Relaxed structures: Fm-3m SrF2(111) on P-3m1 CaZn2As2(0001)

1 cell of SrF2(111) on 1 of CaZn2As2(0001), with [1-10] along [11-20]; the film is strained by +1.2% and +1.2% in the plane and −1.0% along its normal. The learned potential PET-MAD placed the film on the substrate, for up to three pairs of terminations. DFT then relaxed up to 6 Å on each side of the interface, with the rest of the substrate held and the rest of the film rigid, and the same atoms of each slab alone.

The interface (8 As, 4 Ca, 12 F, 6 Sr and 8 Zn atoms), relaxed in r2SCAN+rVV10:
38
Lattice="4.1336 0 0 -2.0668 3.5798 0 0 0 60.48" pbc="T T F"
Zn 2.067 1.195 7.412
As -0.003 2.387 7.786
Ca 0.002 0.005 9.726
As 2.067 1.194 11.527
Zn 0 2.386 12.294
Zn 2.067 1.193 14.108
As 0 2.386 14.88
Ca 0 0 16.682
As 2.067 1.193 18.484
Zn 0 2.386 19.257
Zn 2.067 1.193 21.071
As 0 2.386 21.843
Ca 0 0 23.645
As 2.067 1.193 25.447
Zn 0 2.386 26.219
Zn 2.067 1.193 28.034
As 0 2.386 28.802
Ca 0 0.001 30.598
As 2.067 1.194 32.47
Zn 0 2.387 32.997
F 0.001 2.387 35.128
Sr 2.068 1.194 35.844
F 0.001 0.001 36.653
F 2.068 1.194 38.32
Sr 0.001 0.001 39.129
F 0.002 2.388 39.932
F 0.001 0.001 41.613
Sr 0.001 2.388 42.422
F 2.068 1.194 43.231
F 0.001 2.388 44.912
Sr 2.068 1.194 45.721
F 0.002 0.001 46.53
F 2.068 1.194 48.211
Sr 4.132 0.001 49.023
F 0.002 2.389 49.84
F 0.004 0.001 51.488
Sr 0.002 2.386 52.303
F 2.071 1.196 53.089

The strained slab of Fm-3m SrF2(111) alone (12 F and 6 Sr atoms), relaxed in r2SCAN+rVV10:
18
Lattice="4.1336 0 0 -2.0668 3.5798 0 0 0 32" pbc="T T F"
F 0.006 2.385 6.979
Sr 2.071 1.193 7.767
F 0.005 0 8.585
F 2.071 1.194 10.23
Sr 0.003 0.001 11.052
F 0.004 2.388 11.865
F 0.004 0.002 13.546
Sr 0.004 2.389 14.355
F 2.071 1.195 15.164
F 0.004 2.389 16.845
Sr 2.071 1.195 17.654
F 0.004 0.002 18.462
F 2.07 1.195 20.144
Sr 0 0.002 20.956
F 0.005 2.39 21.773
F 0.006 0.002 23.421
Sr 0.004 2.387 24.235
F 2.074 1.197 25.021
